Relaxed structures: Fm-3m Al(110) on Pm-3n Nb3Sn(110)

11 cells of Al(110) on 3 of Nb3Sn(110), with [3-3-2] along [1-11]; the film is strained by −1.8% and −1.8% in the plane and +2.0% along its normal. The learned potential PET-MAD placed the film on the substrate, for up to three pairs of terminations. DFT then relaxed up to 6 Å on each side of the interface, with the rest of the substrate held and the rest of the film rigid, and the same atoms of each slab alone.

The interface (Al99Nb72Sn24), relaxed in r2SCAN+rVV10:
195
Lattice="5.2912 7.4828 0 -10.5823 7.4828 0 0 0 40.32" pbc="T T F"
Sn -2.65 3.77 6.69
Sn 2.641 3.77 6.69
Sn -5.291 7.459 6.684
Sn 0.001 7.459 6.684
Sn -2.65 11.253 6.69
Sn -5.291 14.942 6.684
Nb -5.297 4.586 7.597
Nb -0.006 4.586 7.597
Nb -7.937 6.643 7.599
Nb -2.646 6.643 7.599
Nb 2.645 6.643 7.599
Nb -5.297 12.069 7.597
Nb -1.321 1.873 8.537
Nb 1.32 1.871 8.541
Nb -6.612 9.356 8.537
Nb -3.971 9.354 8.541
Nb -1.321 9.356 8.537
Nb 1.32 9.354 8.541
Nb -2.648 4.749 9.439
Nb 2.643 4.749 9.439
Nb -5.295 6.478 9.434
Nb -0.004 6.478 9.434
Nb -2.648 12.232 9.439
Nb -5.295 13.961 9.434
Sn -0.003 3.731 10.41
Sn -7.936 7.495 10.41
Sn -2.645 7.495 10.41
Sn 2.646 7.495 10.41
Sn -5.294 11.214 10.41
Sn -0.003 11.214 10.41
Nb -0.001 0.929 11.29
Nb -2.649 2.816 11.289
Nb -5.292 8.412 11.29
Nb -0.001 8.412 11.29
Nb -7.94 10.299 11.289
Nb -2.649 10.299 11.289
Nb -6.614 5.612 12.249
Nb -3.968 5.612 12.249
Nb -1.323 5.612 12.249
Nb 1.323 5.612 12.249
Nb 3.968 5.612 12.249
Nb -3.968 13.095 12.249
Nb 0 2.806 13.185
Nb -7.937 8.418 13.185
Nb -2.646 8.418 13.185
Nb 2.646 8.418 13.185
Nb -5.291 10.289 13.185
Nb 0 10.289 13.185
Sn 0 0 14.12
Sn -2.646 3.741 14.12
Sn 2.646 3.741 14.12
Sn -5.291 7.483 14.12
Sn 0 7.483 14.12
Sn -2.646 11.224 14.12
Nb -5.291 4.677 15.055
Nb 0 4.677 15.055
Nb -7.937 6.547 15.055
Nb -2.646 6.548 15.055
Nb 2.646 6.548 15.055
Nb -5.291 12.16 15.055
Nb -1.321 1.865 15.971
Nb 1.321 1.868 15.972
Nb -6.619 9.344 15.971
Nb 1.328 9.346 15.976
Nb -3.97 9.353 15.958
Nb -1.314 9.36 15.96
Nb -2.639 4.677 16.927
Nb -5.304 6.543 16.943
Nb 0.014 6.528 16.929
Nb -2.64 12.177 16.927
Nb -5.301 14.008 16.929
Nb 2.645 4.691 16.953
Sn 0.004 3.741 17.842
Sn -2.646 7.465 17.816
Sn -5.29 11.213 17.84
Sn -5.274 3.765 17.85
Sn -7.949 7.482 17.854
Sn 2.643 7.478 17.876
Nb -0.009 8.459 18.747
Nb -2.627 10.264 18.729
Nb -0.008 0.969 18.768
Nb -2.629 2.77 18.791
Nb -5.285 8.433 18.794
Nb -7.942 10.248 18.809
Nb -6.603 5.643 19.738
Nb -1.318 5.604 19.724
Nb -6.621 13.07 19.719
Nb -3.977 5.646 19.773
Nb 1.334 5.566 19.767
Nb -3.974 13.086 19.75
Nb -2.629 8.429 20.559
Nb 0.101 10.291 20.646
Nb 0.025 2.81 20.66
Nb -7.902 8.425 20.68
Nb 2.55 8.463 20.73
Nb -5.312 10.279 20.654
Al -0.029 7.457 21.236
Al -0.041 0.039 21.273
Al -2.591 3.759 21.302
Al -2.577 11.18 21.262
Al -5.268 7.553 21.406
Al -7.93 11.158 21.372
Al 2.797 6.206 22.237
Al -2.537 6.334 22.239
Al -5.309 4.986 22.302
Al -8.211 6.23 22.282
Al -5.288 12.335 22.344
Al -0.081 4.907 22.396
Al -1.231 9.15 22.811
Al -3.861 9.458 22.818
Al -1.332 2.018 22.914
Al -9.265 9.264 22.948
Al -6.535 9.575 23.158
Al -3.971 2.879 23.431
Al 1.164 7.711 23.648
Al 4.933 7.099 23.896
Al -2.168 11.447 23.926
Al -6.48 6.964 24.063
Al -3.858 7.166 24.396
Al -1.129 6.61 24.668
Al -1.627 3.931 24.863
Al 2.735 5.876 24.991
Al -4.095 12.762 25.048
Al -5.194 4.779 25.094
Al -8.272 10.707 25.052
Al -8.765 7.98 25.209
Al -4.437 9.991 25.216
Al 3.207 8.698 25.252
Al -0.598 9.416 25.251
Al 0.544 4.919 26.403
Al 0.118 2.26 26.503
Al -3.709 2.937 26.54
Al -3.13 5.629 26.544
Al 1.047 7.578 26.494
Al -6.579 8.967 26.453
Al -6.148 11.723 26.519
Al -7.09 6.269 26.575
Al 4.912 6.963 26.598
Al -2.729 8.31 26.571
Al -2.279 11.088 26.605
Al -1.554 3.915 27.998
Al -5.402 4.595 27.998
Al 2.775 5.955 27.998
Al -1.073 6.636 27.998
Al -4.921 7.316 27.998
Al -8.769 7.996 27.998
Al 3.256 8.676 27.998
Al -0.592 9.357 27.998
Al -4.44 10.037 27.998
Al -8.288 10.717 27.998
Al -3.959 12.758 27.998
Al 0.128 2.212 29.455
Al -3.72 2.892 29.455
Al 0.609 4.933 29.455
Al -3.239 5.613 29.455
Al -7.087 6.293 29.455
Al 1.09 7.654 29.455
Al -2.758 8.334 29.455
Al -6.606 9.014 29.455
Al -2.277 11.055 29.455
Al -6.125 11.735 29.455
Al -5.644 14.456 29.455
Al -1.553 3.909 30.857
Al -5.401 4.59 30.857
Al 2.776 5.95 30.857
Al -1.072 6.63 30.857
Al -4.92 7.311 30.857
Al -8.768 7.991 30.857
Al 3.257 8.671 30.857
Al -0.591 9.351 30.857
Al -4.439 10.032 30.857
Al -8.287 10.712 30.857
Al -3.958 12.753 30.857
Al 0.13 2.204 32.332
Al -3.718 2.884 32.332
Al 0.611 4.925 32.332
Al -3.237 5.605 32.332
Al -7.085 6.285 32.332
Al 1.092 7.646 32.332
Al -2.756 8.326 32.332
Al -6.604 9.006 32.332
Al -2.275 11.047 32.332
Al -6.123 11.727 32.332
Al -5.642 14.448 32.332
Al -1.554 3.902 33.698
Al -5.402 4.582 33.698
Al 2.775 5.943 33.698
Al -1.073 6.623 33.698
Al -4.921 7.303 33.698
Al -8.769 7.984 33.698
Al 3.256 8.664 33.698
Al -0.592 9.344 33.698
Al -4.44 10.024 33.698
Al -8.288 10.705 33.698
Al -3.959 12.745 33.698

The strained slab of Fm-3m Al(110) alone (Al99), relaxed in r2SCAN+rVV10:
99
Lattice="5.2912 7.4828 0 -10.5823 7.4828 0 0 0 25.6" pbc="T T F"
Al -1.547 3.876 7.092
Al -5.395 4.557 7.092
Al 2.782 5.917 7.092
Al -1.066 6.598 7.092
Al -4.914 7.278 7.092
Al -8.762 7.958 7.092
Al 3.263 8.638 7.092
Al -0.585 9.319 7.092
Al -4.433 9.999 7.092
Al -8.281 10.679 7.092
Al -3.952 12.72 7.092
Al 0.137 2.177 8.46
Al -3.711 2.857 8.46
Al 0.618 4.898 8.46
Al -3.23 5.578 8.46
Al -7.078 6.258 8.46
Al 1.099 7.619 8.46
Al -2.749 8.299 8.46
Al -6.598 8.979 8.46
Al -2.268 11.02 8.46
Al -6.116 11.7 8.46
Al -5.636 14.421 8.46
Al -1.547 3.88 9.907
Al -5.395 4.56 9.907
Al 2.783 5.92 9.907
Al -1.065 6.601 9.907
Al -4.914 7.281 9.907
Al -8.762 7.961 9.907
Al 3.264 8.641 9.907
Al -0.585 9.322 9.907
Al -4.433 10.002 9.907
Al -8.281 10.682 9.907
Al -3.952 12.723 9.907
Al 0.137 2.181 11.348
Al -3.711 2.861 11.348
Al 0.618 4.902 11.348
Al -3.23 5.582 11.348
Al -7.078 6.263 11.348
Al 1.099 7.623 11.348
Al -2.749 8.303 11.348
Al -6.597 8.984 11.348
Al -2.268 11.025 11.348
Al -6.116 11.705 11.348
Al -5.635 14.426 11.348
Al -1.546 3.884 12.798
Al -5.394 4.565 12.798
Al 2.783 5.925 12.798
Al -1.065 6.606 12.798
Al -4.913 7.286 12.798
Al -8.761 7.966 12.798
Al 3.264 8.646 12.798
Al -0.584 9.326 12.798
Al -4.432 10.007 12.798
Al -8.28 10.687 12.798
Al -3.951 12.728 12.798
Al 0.136 2.182 14.255
Al -3.712 2.862 14.255
Al 0.617 4.902 14.255
Al -3.231 5.583 14.255
Al -7.079 6.263 14.255
Al 1.098 7.624 14.255
Al -2.75 8.304 14.255
Al -6.598 8.984 14.255
Al -2.269 11.025 14.255
Al -6.117 11.705 14.255
Al -5.636 14.426 14.255
Al -1.545 3.879 15.656
Al -5.393 4.559 15.656
Al 2.784 5.92 15.656
Al -1.064 6.6 15.656
Al -4.912 7.28 15.656
Al -8.76 7.961 15.656
Al 3.265 8.641 15.656
Al -0.583 9.321 15.656
Al -4.431 10.002 15.656
Al -8.279 10.682 15.656
Al -3.95 12.723 15.656
Al 0.138 2.173 17.131
Al -3.71 2.854 17.131
Al 0.619 4.894 17.131
Al -3.229 5.575 17.131
Al -7.077 6.255 17.131
Al 1.1 7.615 17.131
Al -2.748 8.296 17.131
Al -6.596 8.976 17.131
Al -2.267 11.017 17.131
Al -6.115 11.697 17.131
Al -5.634 14.418 17.131
Al -1.546 3.872 18.497
Al -5.394 4.552 18.497
Al 2.784 5.913 18.497
Al -1.065 6.593 18.497
Al -4.913 7.273 18.497
Al -8.761 7.953 18.497
Al 3.264 8.634 18.497
Al -0.584 9.314 18.497
Al -4.432 9.994 18.497
Al -8.28 10.674 18.497
Al -3.951 12.715 18.497

The interface (Al99Nb72Sn24), relaxed in r2SCAN+rVV10:
195
Lattice="5.2912 7.4828 0 -10.5823 7.4828 0 0 0 40.96" pbc="T T F"
Sn -5.291 7.468 6.819
Sn 0 7.468 6.819
Sn -5.291 14.951 6.819
Nb -7.938 6.739 7.807
Nb -2.646 6.739 7.807
Nb 2.645 6.74 7.807
Nb -5.287 4.641 7.863
Nb 0.004 4.641 7.863
Nb -5.287 12.124 7.863
Nb -1.318 1.856 8.745
Nb -9.265 9.336 8.747
Nb -6.609 9.339 8.745
Nb -3.974 9.336 8.747
Nb -1.318 9.339 8.745
Nb 1.317 9.336 8.747
Nb -2.647 4.736 9.44
Nb 2.644 4.736 9.44
Nb -2.647 12.219 9.44
Nb -5.294 6.48 9.575
Nb -0.002 6.48 9.575
Nb -5.294 13.963 9.575
Sn -5.292 3.742 10.597
Sn -0.001 3.742 10.597
Sn -7.937 7.477 10.594
Sn -2.646 7.477 10.594
Sn 2.645 7.477 10.594
Sn -5.292 11.225 10.597
Nb 0 0.944 11.436
Nb -2.648 2.832 11.417
Nb -5.292 8.427 11.436
Nb 0 8.427 11.436
Nb -7.939 10.315 11.417
Nb -2.648 10.315 11.417
Nb -6.614 5.612 12.404
Nb -3.968 5.612 12.404
Nb -1.323 5.612 12.404
Nb 1.323 5.612 12.404
Nb 3.968 5.612 12.404
Nb -3.968 13.095 12.404
Nb 0 2.806 13.34
Nb -7.937 8.418 13.34
Nb -2.646 8.418 13.34
Nb 2.646 8.418 13.34
Nb -5.291 10.289 13.34
Nb 0 10.289 13.34
Sn 0 0 14.275
Sn -2.646 3.741 14.275
Sn 2.646 3.741 14.275
Sn -5.291 7.483 14.275
Sn 0 7.483 14.275
Sn -2.646 11.224 14.275
Nb -5.291 4.677 15.21
Nb 0 4.677 15.21
Nb -7.937 6.547 15.21
Nb -2.646 6.548 15.21
Nb 2.646 6.548 15.21
Nb -5.291 12.16 15.21
Nb -1.318 1.881 16.137
Nb 1.308 1.896 16.137
Nb -6.613 9.365 16.127
Nb -3.968 9.357 16.128
Nb -1.321 9.355 16.126
Nb 1.319 9.363 16.136
Nb -2.643 4.688 17.092
Nb 2.639 4.698 17.098
Nb -5.3 6.52 17.096
Nb 0.002 6.524 17.1
Nb -2.65 12.195 17.079
Nb -5.299 14.019 17.103
Sn -0.002 3.739 18.047
Sn -7.944 7.519 17.974
Sn -2.65 7.47 17.989
Sn 2.644 7.501 17.997
Sn -5.298 11.215 18.006
Sn -0.011 11.216 18.026
Nb -2.67 10.21 18.848
Nb -2.653 2.779 18.92
Nb -5.289 8.455 18.943
Nb -7.94 10.262 18.941
Nb 0.001 0.996 18.954
Nb -0.015 8.445 18.964
Nb 3.956 5.612 19.84
Nb -6.604 5.693 19.838
Nb -3.993 13.158 19.814
Nb -3.99 5.648 19.868
Nb -1.31 5.648 19.86
Nb 1.329 5.655 19.866
Nb -7.946 8.373 20.818
Nb -2.652 8.428 20.827
Nb 2.611 8.421 20.827
Nb -5.351 10.227 20.867
Nb 0.002 10.219 20.891
Nb -0.003 2.712 21.013
Al 5.219 7.448 21.422
Sn -2.642 11.229 21.418
Al -5.234 7.512 21.487
Al -0.001 7.55 21.539
Sn -2.655 3.692 21.616
Sn -7.96 11.171 21.663
Al 0.013 5.071 22.252
Al -2.578 6.288 22.295
Al -5.176 12.452 22.298
Al -5.393 4.978 22.415
Al -7.977 6.366 22.484
Al 2.686 6.373 22.526
Al -1.396 1.438 23.303
Al -9.312 8.749 23.277
Al -1.372 9.394 23.289
Al -4.139 9.834 23.316
Al -6.664 8.616 23.449
Al 1.265 9.297 23.506
Al -6.498 11.129 24.204
Al 0.178 3.548 24.317
Al -3.525 4.737 24.315
Al 0.564 6.66 24.265
Al -2.347 11.912 24.25
Al -5.759 13.993 24.332
Al -3.143 7.569 24.429
Al -5.736 6.383 24.887
Al -8.663 6.937 25.326
Al 2.756 7.729 25.528
Al -0.282 10.934 25.486
Al -2.048 2.858 25.59
Al 2.338 5.019 25.574
Al -8.456 9.678 25.591
Al -1.434 5.593 25.692
Al -0.922 8.349 25.722
Al -4.978 9.031 25.675
Al -4.413 11.764 25.724
Al -0.186 1.188 26.914
Al -7.352 5.239 27.001
Al -2.655 10.053 27.018
Al -6.02 13.526 27.04
Al 0.238 3.866 27.072
Al -3.658 4.653 27.071
Al 0.726 6.62 27.111
Al -3.157 7.344 27.105
Al -6.953 7.964 27.121
Al 1.211 9.357 27.124
Al -6.525 10.771 27.124
Al -1.923 2.907 28.524
Al 2.406 4.948 28.524
Al -1.442 5.628 28.524
Al -5.29 6.308 28.524
Al -9.138 6.989 28.524
Al 2.887 7.669 28.524
Al -0.961 8.349 28.524
Al -4.809 9.03 28.524
Al -8.657 9.71 28.524
Al -0.48 11.07 28.524
Al -4.328 11.751 28.524
Al -0.241 1.204 29.981
Al 0.241 3.925 29.981
Al -3.608 4.606 29.981
Al -7.456 5.286 29.981
Al 0.722 6.646 29.981
Al -3.127 7.327 29.981
Al -6.975 8.007 29.981
Al 1.203 9.367 29.981
Al -2.646 10.048 29.981
Al -6.494 10.728 29.981
Al -6.013 13.449 29.981
Al -1.921 2.902 31.383
Al 2.408 4.943 31.383
Al -1.44 5.623 31.383
Al -5.288 6.303 31.383
Al -9.137 6.984 31.383
Al 2.889 7.664 31.383
Al -0.959 8.344 31.383
Al -4.808 9.024 31.383
Al -8.656 9.704 31.383
Al -0.478 11.065 31.383
Al -4.326 11.745 31.383
Al -0.238 1.196 32.858
Al 0.243 3.917 32.858
Al -3.606 4.597 32.858
Al -7.454 5.278 32.858
Al 0.724 6.638 32.858
Al -3.125 7.319 32.858
Al -6.973 7.999 32.858
Al 1.204 9.359 32.858
Al -2.644 10.04 32.858
Al -6.492 10.72 32.858
Al -6.011 13.441 32.858
Al -1.922 2.895 34.224
Al 2.407 4.935 34.224
Al -1.441 5.616 34.224
Al -5.289 6.296 34.224
Al -9.137 6.976 34.224
Al 2.888 7.656 34.224
Al -0.96 8.337 34.224
Al -4.808 9.017 34.224
Al -8.656 9.697 34.224
Al -0.479 11.058 34.224
Al -4.327 11.738 34.224
